Relaxed point defects in Zn4Ta2O9 (P-3c1)

Each is one defect in a periodic cell, named by the atoms that it adds and removes. Nearby atoms may have rearranged, and its site needn't be the most stable one. Unless it was free, the lattice is the bulk crystal's, which may come from another functional.

Mo in place of one Ta atom (MoO72Ta15Zn32, atomic moments summing to 0.9 μB), loosely relaxed in r2SCAN:
120
Lattice="10.3434 0 0 5.1717 8.9576 0 0 0 14.153" pbc="T T T"
Zn 5.176 2.982 0.23
Zn 10.342 2.975 0.248
Zn 7.813 7.465 0.174
Zn 12.959 7.504 0.276
O 3.46 0.099 1.167
O 8.644 0.171 1.201
O 6.103 1.441 1.19
O 0.924 1.465 1.239
O 3.347 2.952 1.181
O 8.519 2.98 1.178
O 6.026 4.614 1.189
O 11.217 4.597 1.184
O 3.546 5.922 1.204
O 8.693 5.933 1.196
O 11.12 7.432 1.191
O 5.95 7.497 1.203
Ta 5.165 0.007 1.992
Ta 7.747 4.493 1.99
Ta 12.925 4.484 1.993
Mo 5.219 8.915 2.003
Zn 2.563 1.506 2.78
Zn 7.779 1.479 2.766
Zn 10.344 5.972 2.803
Zn 5.142 5.95 2.875
O 1.489 0.012 3.534
O 6.639 0.009 3.536
O 4.414 1.281 3.529
O 9.607 1.264 3.54
O 7.022 3.194 3.523
O 12.177 3.212 3.535
O 4.052 4.453 3.543
O 9.228 4.484 3.533
O 7.004 5.768 3.538
O 12.19 5.762 3.537
O 9.601 7.674 3.533
O 14.752 7.662 3.537
Zn 5.178 2.973 4.267
Zn 10.334 2.975 4.255
Zn 7.757 7.466 4.277
Zn 12.914 7.47 4.258
Ta 5.168 -0.001 5.075
Ta 10.331 0.004 5.066
Ta 7.759 4.468 5.077
Ta 12.917 4.47 5.086
O 5.932 1.536 5.879
O 11.105 1.529 5.888
O 3.52 3.041 5.887
O 8.699 3.038 5.882
O 6.041 4.374 5.874
O 11.206 4.374 5.89
O 8.523 6.003 5.886
O 13.693 6.007 5.885
O 6.115 7.52 5.865
O 11.284 7.524 5.878
O 8.625 8.851 5.881
O 13.801 8.854 5.895
Zn 2.581 1.489 6.84
Zn 7.753 1.489 6.844
Zn 5.172 5.971 6.835
Zn 10.342 5.97 6.843
Zn 5.168 2.982 7.299
Zn 10.342 2.981 7.306
Zn 7.754 7.459 7.298
Zn 12.932 7.46 7.303
O 1.713 0.093 8.265
O 6.888 0.099 8.264
O 4.229 1.429 8.265
O 9.397 1.431 8.282
O 1.817 2.94 8.268
O 6.988 2.941 8.261
O 4.3 4.576 8.26
O 9.469 4.575 8.272
O 6.812 5.908 8.266
O 11.984 5.909 8.27
O 4.409 7.417 8.274
O 9.575 7.418 8.26
Ta 2.59 4.475 9.068
Ta 7.754 4.471 9.07
Ta 5.174 8.956 9.076
Ta 10.344 8.952 9.064
Zn 2.586 1.492 9.876
Zn 7.762 1.486 9.884
Zn 5.17 5.971 9.875
Zn 10.344 5.969 9.876
O 3.7 0.002 10.61
O 0.745 1.273 10.619
O 5.915 1.279 10.614
O 3.327 3.194 10.608
O 8.494 3.194 10.618
O 6.28 4.481 10.618
O 11.451 4.475 10.618
O 3.325 5.758 10.614
O 8.498 5.755 10.616
O 5.916 7.67 10.628
O 11.088 7.674 10.608
O 14.044 8.949 10.63
Zn 5.171 2.986 11.349
Zn 7.77 7.464 11.324
Zn 10.34 2.979 11.354
Zn 12.929 7.46 11.36
Ta 5.191 0.003 12.155
Ta 7.763 4.479 12.164
Ta 12.92 4.472 12.154
Ta 5.182 8.95 12.175
O 9.592 1.544 12.944
O 4.299 4.348 12.948
O 9.419 7.511 12.938
O 4.408 1.526 12.958
O 6.824 3.043 12.968
O 11.99 3.04 12.969
O 9.474 4.385 12.963
O 6.985 6.009 12.982
O 12.183 6.016 12.963
O 14.594 7.519 13
O 6.898 8.851 12.977
O 12.071 8.852 12.965
Zn 2.589 1.495 13.924
Zn 7.785 1.493 13.931
Zn 5.148 5.923 13.894
Zn 10.366 5.972 13.922

Ga in place of one Zn atom (GaO72Ta16Zn31, charge +1), loosely relaxed in r2SCAN:
120
Lattice="10.3434 0 0 5.1717 8.9576 0 0 0 14.153" pbc="T T T"
Ga 10.344 2.984 0.129
Zn 5.173 2.986 0.24
Zn 7.758 7.466 0.239
Zn 12.928 7.464 0.239
O 11.198 1.512 1.129
O 8.64 2.984 1.126
O 11.193 4.462 1.126
O 3.449 0.119 1.202
O 8.619 0.106 1.204
O 6.135 1.433 1.202
O 3.357 2.932 1.205
O 6.064 4.577 1.181
O 3.516 5.897 1.179
O 8.711 5.919 1.203
O 5.935 7.443 1.178
O 11.102 7.407 1.202
Ta 5.172 0 1.996
Ta 10.341 0.015 1.987
Ta 7.774 4.471 1.985
Ta 12.915 4.468 1.983
Zn 2.618 1.502 2.833
Zn 7.748 1.459 2.84
Zn 5.172 5.97 2.811
Zn 10.321 5.996 2.838
O 1.475 0.023 3.504
O 4.458 1.29 3.54
O 9.598 1.287 3.537
O 1.846 3.192 3.537
O 7.04 3.19 3.503
O 4.057 4.473 3.519
O 9.243 4.481 3.535
O 12.173 5.746 3.504
O 7.026 5.758 3.519
O 9.584 7.695 3.54
O 14.776 7.684 3.52
O 11.816 8.928 3.541
Zn 5.187 2.998 4.271
Zn 10.344 2.986 4.276
Zn 12.934 7.445 4.273
Zn 7.739 7.472 4.27
Ta 5.171 0 5.091
Ta 10.336 0.006 5.075
Ta 2.586 4.468 5.078
Ta 7.766 4.484 5.075
O 5.942 1.539 5.884
O 11.111 1.534 5.882
O 3.527 3.048 5.891
O 8.701 3.047 5.88
O 6.041 4.375 5.858
O 11.217 4.378 5.882
O 8.525 6.01 5.891
O 13.696 6.02 5.857
O 6.121 7.524 5.859
O 11.288 7.521 5.887
O 8.626 8.856 5.886
O 13.806 8.858 5.89
Zn 2.584 1.492 6.844
Zn 7.758 1.496 6.842
Zn 5.172 5.971 6.829
Zn 10.346 5.97 6.844
Zn 5.173 2.984 7.305
Zn 10.344 2.986 7.305
Zn 7.759 7.466 7.306
Zn 12.928 7.465 7.306
O 1.711 0.098 8.271
O 6.889 0.105 8.272
O 4.224 1.433 8.271
O 9.403 1.433 8.274
O 1.816 2.945 8.275
O 6.989 2.948 8.269
O 4.306 4.582 8.27
O 9.47 4.576 8.275
O 6.81 5.916 8.271
O 11.99 5.91 8.27
O 4.402 7.416 8.27
O 9.578 7.417 8.274
Ta 5.172 0.001 9.07
Ta 2.594 4.479 9.069
Ta 7.753 4.484 9.071
Ta 5.169 8.951 9.072
Zn 2.593 1.487 9.866
Zn 7.749 1.489 9.865
Zn 5.171 5.971 9.882
Zn 10.345 5.98 9.866
O 8.871 0.017 10.635
O 0.749 1.276 10.62
O 5.907 1.281 10.619
O 3.309 3.193 10.635
O 8.488 3.189 10.619
O 6.285 4.48 10.635
O 11.452 4.49 10.62
O 8.509 5.745 10.634
O 3.323 5.753 10.635
O 5.908 7.678 10.635
O 11.087 7.678 10.619
O 8.867 8.954 10.619
Zn 10.344 2.986 11.208
Zn 5.165 2.984 11.343
Zn 7.763 7.459 11.342
Zn 12.933 7.47 11.342
Ta 0.008 0.007 12.167
Ta 7.76 4.468 12.167
Ta 12.92 4.479 12.17
Ta 10.345 8.956 12.159
O 4.413 1.539 12.967
O 9.606 1.574 13.016
O 6.827 3.042 12.977
O 11.936 3.049 13.015
O 9.493 4.328 13.011
O 4.287 4.371 12.971
O 7 6.001 12.971
O 12.153 6.002 12.976
O 9.392 7.527 12.966
O 14.574 7.538 12.97
O 12.059 8.845 12.967
O 6.882 8.866 12.975
Zn 2.618 1.484 13.93
Zn 7.736 1.471 13.933
Zn 5.173 5.971 13.921
Zn 10.336 5.995 13.929

Ga in place of one Zn atom (GaO72Ta16Zn31, charge -1), loosely relaxed in r2SCAN:
120
Lattice="10.3434 0 0 5.1717 8.9576 0 0 0 14.153" pbc="T T T"
Zn 5.17 2.978 0.211
Zn 7.758 7.461 0.207
Zn 12.928 7.466 0.211
Ga 10.339 2.984 0.332
O 8.673 0.116 1.135
O 3.322 2.971 1.138
O 8.689 5.866 1.138
O 3.481 0.056 1.159
O 6.066 1.429 1.163
O 5.983 4.586 1.201
O 3.564 5.954 1.201
O 5.957 7.363 1.203
O 11.136 7.458 1.162
O 1.085 1.264 1.326
O 8.31 2.904 1.324
O 11.286 4.776 1.314
Ta 2.653 4.509 2.022
Ta 7.688 4.52 2.023
Ta 5.166 8.874 2.027
Ta 10.341 8.952 1.979
Zn 2.547 1.461 2.821
Zn 7.75 1.531 2.817
Zn 10.376 5.947 2.809
Zn 5.169 5.969 2.822
O 6.655 0.029 3.536
O 4.395 1.265 3.535
O 9.605 1.262 3.547
O 1.858 3.206 3.545
O 9.215 4.478 3.547
O 9.63 7.648 3.535
O 6.968 3.216 3.613
O 4.077 4.481 3.565
O 7 5.765 3.568
O 12.227 5.786 3.607
O 4.427 7.656 3.567
O 6.653 8.897 3.612
Zn 10.342 2.983 4.205
Zn 5.133 2.957 4.312
Zn 7.795 7.44 4.316
Zn 12.923 7.501 4.313
Ta 0.018 -0.001 5.102
Ta 7.747 4.452 5.104
Ta 12.913 4.492 5.101
Ta 10.343 8.953 5.07
O 5.934 1.526 5.885
O 11.119 1.54 5.888
O 3.539 3.04 5.874
O 8.702 3.03 5.892
O 6.049 4.381 5.932
O 11.202 4.378 5.89
O 8.519 6.021 5.875
O 13.696 6.001 5.928
O 6.104 7.523 5.929
O 11.282 7.526 5.884
O 13.791 8.844 5.876
O 8.635 8.854 5.883
Zn 2.593 1.488 6.842
Zn 10.337 5.977 6.842
Zn 7.75 1.481 6.851
Zn 5.169 5.969 6.85
Zn 5.168 2.987 7.319
Zn 10.343 2.982 7.28
Zn 7.753 7.456 7.32
Zn 12.934 7.462 7.319
O 9.4 1.43 8.228
O 1.816 2.937 8.232
O 9.472 4.575 8.232
O 1.723 0.097 8.251
O 6.88 0.094 8.255
O 4.229 1.428 8.255
O 6.984 2.928 8.254
O 4.293 4.582 8.255
O 6.811 5.9 8.26
O 11.976 5.916 8.254
O 4.411 7.418 8.259
O 9.573 7.421 8.255
Ta 10.345 0.015 9.045
Ta 7.77 4.459 9.049
Ta 12.912 4.468 9.046
Ta 10.343 8.953 9.06
Zn 5.172 5.969 9.82
Zn 2.58 1.499 9.893
Zn 7.768 1.485 9.915
Zn 10.338 5.957 9.896
O 3.36 3.204 10.548
O 14.029 8.912 10.547
O 3.693 0.004 10.602
O 5.914 1.275 10.602
O 11.073 1.269 10.575
O 8.498 3.201 10.577
O 6.267 4.473 10.583
O 11.46 4.469 10.576
O 8.471 5.779 10.551
O 13.671 5.766 10.582
O 5.921 7.662 10.585
O 11.076 7.669 10.601
Zn 5.173 2.978 11.341
Zn 7.764 7.466 11.333
Zn 12.92 7.46 11.343
Zn 10.344 2.981 11.426
Ta 2.626 4.497 12.117
Ta 7.717 4.501 12.118
Ta 5.173 8.902 12.117
Ta 10.34 8.955 12.154
O 9.489 1.464 12.793
O 1.737 3.002 12.802
O 9.457 4.475 12.804
O 4.407 1.536 12.94
O 4.334 4.376 12.931
O 6.964 6.036 12.934
O 9.39 7.523 12.937
O 14.555 7.487 12.934
O 12.056 8.846 12.939
O 6.834 3.045 12.965
O 12.155 5.994 12.961
O 6.87 8.865 12.971
Zn 2.564 1.504 13.917
Zn 7.78 1.499 13.913
Zn 10.341 5.949 13.913
Zn 5.169 5.967 13.924

Ga in place of one Zn atom (GaO72Ta16Zn31, atomic moments summing to 0.8 μB), loosely relaxed in r2SCAN:
120
Lattice="10.3434 0 0 5.1717 8.9576 0 0 0 14.153" pbc="T T T"
Zn 5.167 2.985 0.237
Zn 10.345 2.984 0.221
Zn 7.761 7.456 0.237
Zn 12.934 7.468 0.238
O 3.457 0.093 1.185
O 8.631 0.109 1.22
O 0.954 1.438 1.184
O 6.113 1.435 1.188
O 3.348 2.941 1.215
O 8.528 2.932 1.179
O 6.049 4.582 1.196
O 11.205 4.584 1.181
O 3.534 5.907 1.202
O 8.711 5.906 1.222
O 5.937 7.424 1.198
O 11.118 7.424 1.182
Ta 0.017 0.01 1.997
Ta 7.76 4.456 1.997
Ta 12.912 4.482 1.999
Ta 10.343 8.954 1.989
Zn 2.577 1.5 2.81
Zn 7.769 1.491 2.796
Zn 5.171 5.971 2.787
Zn 10.337 5.956 2.794
O 6.652 0.014 3.535
O 4.415 1.274 3.534
O 7.015 3.194 3.533
O 4.062 4.463 3.543
O 7.031 5.763 3.544
O 12.188 5.763 3.533
O 9.619 7.663 3.533
O 14.764 7.69 3.546
O 6.652 8.95 3.536
O 9.633 1.373 3.557
O 12.09 3.173 3.556
O 9.301 4.401 3.556
Zn 5.176 2.963 4.252
Zn 7.777 7.475 4.255
Zn 12.907 7.468 4.255
Ga 10.342 2.983 4.413
Ta 2.621 4.488 5.065
Ta 7.73 4.502 5.067
Ta 5.164 8.917 5.071
Ta 10.344 8.954 5.075
O 11.083 1.588 5.805
O 8.763 3.037 5.801
O 11.177 4.32 5.798
O 5.947 1.534 5.876
O 3.529 3.034 5.869
O 6.035 4.371 5.889
O 8.533 6.014 5.875
O 13.7 6.023 5.889
O 6.122 7.514 5.893
O 11.287 7.513 5.873
O 8.622 8.858 5.87
O 13.796 8.859 5.878
Zn 2.579 1.494 6.825
Zn 7.765 1.497 6.827
Zn 10.347 5.957 6.825
Zn 5.171 5.968 6.871
Zn 5.169 2.974 7.3
Zn 7.767 7.464 7.303
Zn 12.925 7.467 7.305
Zn 10.343 2.982 7.383
O 1.707 0.112 8.239
O 7.006 2.941 8.235
O 11.978 5.896 8.238
O 6.889 0.097 8.267
O 4.228 1.432 8.267
O 9.396 1.428 8.258
O 1.823 2.939 8.25
O 4.308 4.572 8.266
O 9.472 4.582 8.252
O 6.815 5.917 8.269
O 4.399 7.415 8.269
O 9.575 7.418 8.266
Ta 2.592 4.478 9.059
Ta 7.754 4.477 9.061
Ta 5.175 8.948 9.063
Ta 10.345 8.954 9.065
Zn 2.589 1.491 9.879
Zn 7.756 1.488 9.879
Zn 5.173 5.969 9.896
Zn 10.343 5.972 9.879
O 0.739 1.28 10.604
O 5.911 1.28 10.611
O 3.328 3.195 10.607
O 8.5 3.194 10.603
O 6.282 4.473 10.605
O 11.452 4.475 10.602
O 8.496 5.757 10.609
O 13.665 5.759 10.603
O 5.917 7.675 10.606
O 11.085 7.672 10.612
O 8.866 8.956 10.611
O 14.039 8.955 10.609
Zn 10.345 2.985 11.343
Zn 5.173 2.985 11.351
Zn 7.76 7.465 11.351
Zn 12.929 7.464 11.351
Ta 0.001 0 12.156
Ta 2.586 4.474 12.154
Ta 7.761 4.476 12.156
Ta 10.345 8.956 12.157
O 4.404 1.533 12.962
O 9.576 1.532 12.958
O 6.813 3.044 12.954
O 11.986 3.041 12.953
O 4.302 4.374 12.959
O 9.475 4.375 12.955
O 6.993 6.011 12.965
O 12.165 6.011 12.955
O 9.4 7.519 12.957
O 14.571 7.523 12.962
O 6.888 8.852 12.954
O 12.061 8.855 12.958
Zn 2.588 1.488 13.923
Zn 7.755 1.491 13.916
Zn 5.172 5.97 13.914
Zn 10.347 5.972 13.915

Cr in place of one Zn atom (CrO72Ta16Zn31, charge +4), loosely relaxed in r2SCAN:
120
Lattice="10.3434 0 0 5.1717 8.9576 0 0 0 14.153" pbc="T T T"
Zn 5.127 2.944 0.172
Zn 10.343 2.985 0.239
Zn 7.815 7.445 0.172
Zn 12.916 7.523 0.172
O 3.446 0.088 1.19
O 0.948 1.427 1.234
O 6.112 1.448 1.188
O 8.519 2.941 1.235
O 5.984 4.579 1.17
O 11.218 4.585 1.232
O 3.56 5.961 1.166
O 5.968 7.372 1.167
O 11.128 7.416 1.193
O 8.655 0.134 1.293
O 3.312 2.945 1.294
O 8.719 5.872 1.294
Ta 7.653 4.458 1.95
Ta 12.965 4.577 1.946
Ta 5.172 0 1.977
Ta 5.24 8.877 1.95
Zn 2.591 1.475 2.664
Zn 7.742 1.495 2.665
Zn 10.353 5.984 2.66
Zn 5.171 5.97 2.792
O 1.434 0.017 3.545
O 6.655 0.05 3.525
O 4.388 1.259 3.524
O 7.057 3.226 3.547
O 12.194 5.709 3.543
O 9.646 7.648 3.526
O 9.672 1.593 3.646
O 11.879 3.095 3.641
O 9.473 4.25 3.641
O 4 4.429 3.556
O 7.085 5.728 3.555
O 14.765 7.748 3.557
Zn 5.164 2.913 4.294
Zn 7.824 7.492 4.287
Zn 12.868 7.505 4.292
Cr 10.346 2.984 4.437
Ta 5.17 0 5.074
Ta 2.634 4.544 5.112
Ta 7.675 4.486 5.112
Ta 5.201 8.88 5.111
O 11.031 1.651 5.76
O 3.493 3.038 5.833
O 8.837 3.051 5.767
O 11.15 4.25 5.758
O 8.547 5.988 5.832
O 11.304 7.507 5.847
O 8.608 8.85 5.85
O 13.812 8.885 5.838
O 5.944 1.558 5.851
O 6.027 4.386 5.926
O 13.713 6.022 5.927
O 6.117 7.506 5.929
Zn 2.6 1.501 6.871
Zn 7.757 1.473 6.871
Zn 10.326 5.981 6.871
Zn 5.17 5.97 6.987
Zn 5.174 2.957 7.364
Zn 7.775 7.478 7.358
Zn 12.905 7.475 7.363
Zn 10.341 2.984 7.505
O 1.677 0.131 8.194
O 6.877 0.109 8.248
O 4.221 1.423 8.25
O 9.388 1.416 8.24
O 1.835 2.943 8.235
O 7.032 2.96 8.195
O 9.461 4.596 8.236
O 11.976 5.865 8.193
O 9.582 7.422 8.245
O 4.303 4.553 8.263
O 6.828 5.927 8.266
O 4.379 7.428 8.267
Ta 2.593 4.481 9.073
Ta 7.75 4.485 9.075
Ta 5.169 8.947 9.075
Ta 10.34 8.954 9.071
Zn 2.589 1.49 9.914
Zn 7.753 1.489 9.911
Zn 10.342 5.974 9.918
Zn 5.17 5.971 9.971
O 8.866 0.006 10.616
O 5.906 1.281 10.608
O 11.078 1.285 10.606
O 3.319 3.194 10.613
O 8.502 3.196 10.606
O 6.284 4.471 10.605
O 11.448 4.472 10.605
O 8.5 5.755 10.615
O 13.657 5.758 10.603
O 5.916 7.684 10.604
O 11.086 7.677 10.606
O 8.865 8.953 10.608
Zn 5.169 2.985 11.324
Zn 10.343 2.985 11.342
Zn 7.759 7.463 11.327
Zn 12.929 7.465 11.325
Ta 5.172 0 12.149
Ta 10.337 0.021 12.154
Ta 7.778 4.471 12.154
Ta 12.914 4.461 12.152
O 4.389 1.522 12.971
O 9.579 1.538 12.997
O 11.981 3.046 12.996
O 6.808 3.059 12.964
O 4.284 4.355 12.972
O 9.472 4.368 12.995
O 7.014 6.007 12.976
O 12.177 6.008 12.963
O 9.415 7.517 12.969
O 14.561 7.547 12.972
O 6.874 8.84 12.963
O 12.055 8.87 12.97
Zn 5.171 5.971 13.779
Zn 2.571 1.47 13.859
Zn 7.747 1.513 13.858
Zn 10.367 5.968 13.854

Cr in place of one Zn atom (CrO72Ta16Zn31, charge +2, atomic moments summing to 1.8 μB), loosely relaxed in r2SCAN:
120
Lattice="10.3434 0 0 5.1717 8.9576 0 0 0 14.153" pbc="T T T"
Zn 5.15 2.976 0.217
Zn 10.347 2.991 0.211
Zn 7.774 7.449 0.238
Zn 12.929 7.502 0.206
O 3.458 0.092 1.191
O 8.639 0.118 1.24
O 0.96 1.435 1.165
O 6.11 1.444 1.189
O 8.526 2.931 1.175
O 6.037 4.581 1.202
O 11.214 4.584 1.197
O 3.537 5.922 1.167
O 5.94 7.412 1.215
O 11.126 7.423 1.192
O 3.332 2.941 1.268
O 8.726 5.885 1.283
Ta 0.036 0.015 1.977
Ta 5.179 0.002 1.989
Ta 7.731 4.428 1.988
Ta 12.934 4.536 1.965
Zn 2.584 1.498 2.739
Zn 7.792 1.487 2.781
Zn 5.198 5.981 2.776
Zn 10.324 5.952 2.757
O 1.472 0.003 3.536
O 6.652 0.034 3.541
O 4.405 1.271 3.539
O 7.03 3.206 3.542
O 12.193 5.736 3.529
O 9.633 7.659 3.545
O 9.66 1.399 3.563
O 11.99 3.148 3.607
O 9.364 4.313 3.609
O 4.027 4.449 3.55
O 7.076 5.74 3.563
O 14.757 7.701 3.556
Zn 5.185 2.942 4.275
Zn 7.787 7.496 4.271
Zn 12.873 7.477 4.27
Cr 10.389 2.992 4.51
Ta 5.166 0.004 5.083
Ta 2.637 4.519 5.088
Ta 7.731 4.496 5.093
Ta 5.143 8.91 5.059
O 11.039 1.651 5.755
O 8.797 3.028 5.792
O 11.172 4.331 5.775
O 5.94 1.552 5.876
O 3.503 3.04 5.865
O 6.051 4.379 5.908
O 8.535 6.006 5.88
O 13.703 6.023 5.911
O 6.111 7.541 5.898
O 11.296 7.52 5.871
O 8.614 8.866 5.878
O 13.799 8.87 5.883
Zn 2.596 1.502 6.87
Zn 7.755 1.492 6.86
Zn 5.179 5.979 6.915
Zn 10.342 5.98 6.857
Zn 5.175 2.978 7.337
Zn 7.769 7.472 7.327
Zn 12.919 7.478 7.343
Zn 10.339 2.992 7.477
O 1.689 0.132 8.207
O 9.396 1.422 8.248
O 1.831 2.952 8.242
O 7.022 2.96 8.225
O 11.982 5.886 8.22
O 6.883 0.11 8.268
O 4.228 1.438 8.271
O 4.304 4.572 8.264
O 9.465 4.599 8.258
O 6.817 5.927 8.269
O 4.396 7.422 8.271
O 9.578 7.43 8.265
Ta 5.171 0.004 9.079
Ta 2.597 4.487 9.075
Ta 7.747 4.492 9.081
Ta 5.176 8.95 9.074
Zn 2.594 1.498 9.907
Zn 7.756 1.492 9.906
Zn 5.172 5.976 9.931
Zn 10.339 5.977 9.904
O 3.695 0.002 10.618
O 8.868 0.002 10.611
O 5.91 1.284 10.619
O 11.085 1.287 10.601
O 3.329 3.203 10.614
O 8.5 3.201 10.609
O 6.282 4.479 10.612
O 11.451 4.478 10.604
O 8.493 5.764 10.621
O 13.662 5.765 10.606
O 5.921 7.684 10.603
O 11.083 7.678 10.616
Zn 10.344 2.988 11.343
Zn 12.928 7.469 11.345
Zn 5.174 2.987 11.351
Zn 7.759 7.469 11.359
Ta 5.17 0.001 12.161
Ta 10.343 0.01 12.153
Ta 7.769 4.481 12.163
Ta 12.927 4.478 12.156
O 4.399 1.535 12.971
O 9.576 1.538 12.962
O 6.811 3.055 12.958
O 11.989 3.05 12.969
O 4.293 4.372 12.977
O 9.474 4.381 12.975
O 7.006 6.01 12.992
O 12.166 6.015 12.957
O 9.403 7.526 12.978
O 14.572 7.537 12.969
O 6.883 8.845 12.955
O 12.058 8.864 12.965
Zn 2.585 1.482 13.89
Zn 7.753 1.5 13.901
Zn 5.176 5.978 13.87
Zn 10.353 5.978 13.902

Cr in place of one Zn atom (CrO72Ta16Zn31, atomic moments summing to 3.5 μB), loosely relaxed in r2SCAN:
120
Lattice="10.3434 0 0 5.1717 8.9576 0 0 0 14.153" pbc="T T T"
Cr 10.332 3.001 0.127
Zn 5.165 2.986 0.245
Zn 7.754 7.47 0.235
Zn 12.934 7.463 0.243
O 3.456 0.108 1.206
O 8.617 0.112 1.197
O 6.127 1.44 1.199
O 0.898 1.459 1.153
O 3.347 2.931 1.2
O 8.583 2.969 1.156
O 6.06 4.576 1.186
O 11.232 4.638 1.208
O 3.552 5.916 1.195
O 8.7 5.928 1.2
O 5.94 7.435 1.189
O 11.115 7.44 1.195
Ta 5.174 0.008 2.004
Ta 10.346 0.019 1.987
Ta 7.774 4.474 1.987
Ta 12.929 4.49 2.003
Zn 2.607 1.508 2.807
Zn 7.755 1.479 2.806
Zn 5.173 5.976 2.794
Zn 10.35 5.976 2.808
O 1.483 0.019 3.519
O 4.446 1.289 3.549
O 9.601 1.286 3.537
O 1.85 3.203 3.544
O 7.033 3.193 3.519
O 9.241 4.481 3.538
O 7.022 5.76 3.531
O 4.437 7.685 3.535
O 9.604 7.682 3.543
O 11.822 8.948 3.547
O 4.069 4.486 3.551
O 12.192 5.765 3.554
Zn 5.185 2.997 4.264
Zn 10.345 2.986 4.275
Zn 7.751 7.471 4.256
Zn 12.938 7.461 4.275
Ta 10.341 0.003 5.074
Ta 2.591 4.477 5.089
Ta 7.766 4.485 5.075
Ta 10.348 8.957 5.091
O 5.943 1.535 5.893
O 11.114 1.536 5.879
O 3.53 3.046 5.899
O 8.703 3.047 5.881
O 6.045 4.375 5.867
O 11.218 4.377 5.891
O 8.531 6.009 5.892
O 13.699 6.018 5.89
O 6.126 7.524 5.862
O 11.289 7.526 5.902
O 8.633 8.856 5.888
O 13.809 8.86 5.891
Zn 2.583 1.491 6.842
Zn 7.76 1.496 6.844
Zn 5.175 5.971 6.833
Zn 10.347 5.967 6.849
Zn 5.171 2.98 7.303
Zn 10.344 2.984 7.303
Zn 7.763 7.464 7.297
Zn 12.927 7.463 7.311
O 1.714 0.094 8.256
O 6.887 0.101 8.276
O 4.223 1.429 8.275
O 9.404 1.43 8.262
O 1.814 2.941 8.275
O 6.988 2.943 8.264
O 4.302 4.572 8.274
O 9.47 4.572 8.277
O 6.813 5.908 8.254
O 11.987 5.904 8.274
O 4.407 7.411 8.253
O 9.577 7.414 8.274
Ta 2.59 4.474 9.074
Ta 7.751 4.479 9.068
Ta 5.171 8.946 9.058
Ta 10.343 8.953 9.074
Zn 2.591 1.485 9.87
Zn 7.754 1.481 9.878
Zn 5.169 5.967 9.88
Zn 10.343 5.973 9.878
O 0.747 1.266 10.603
O 5.907 1.279 10.618
O 3.31 3.188 10.634
O 8.485 3.189 10.613
O 6.277 4.477 10.616
O 11.442 4.472 10.623
O 3.32 5.749 10.623
O 8.498 5.751 10.62
O 5.916 7.665 10.602
O 11.084 7.673 10.618
O 14.037 8.94 10.59
O 8.866 8.953 10.616
Zn 10.331 2.963 11.251
Zn 5.168 2.985 11.36
Zn 7.758 7.465 11.36
Zn 12.929 7.462 11.357
Ta 5.171 8.934 12.148
Ta 7.754 4.476 12.16
Ta 12.915 4.474 12.167
Ta 10.34 8.956 12.159
O 9.537 1.5 12.904
O 4.404 1.534 12.966
O 6.808 3.044 12.962
O 11.95 3.066 13.015
O 4.287 4.367 12.966
O 9.462 4.367 12.99
O 6.985 6.01 12.96
O 12.157 6.015 12.961
O 9.399 7.521 12.968
O 14.564 7.509 12.963
O 12.052 8.847 12.961
O 6.898 8.857 12.959
Zn 2.589 1.487 13.931
Zn 7.753 1.485 13.913
Zn 5.17 5.967 13.925
Zn 10.344 5.986 13.941
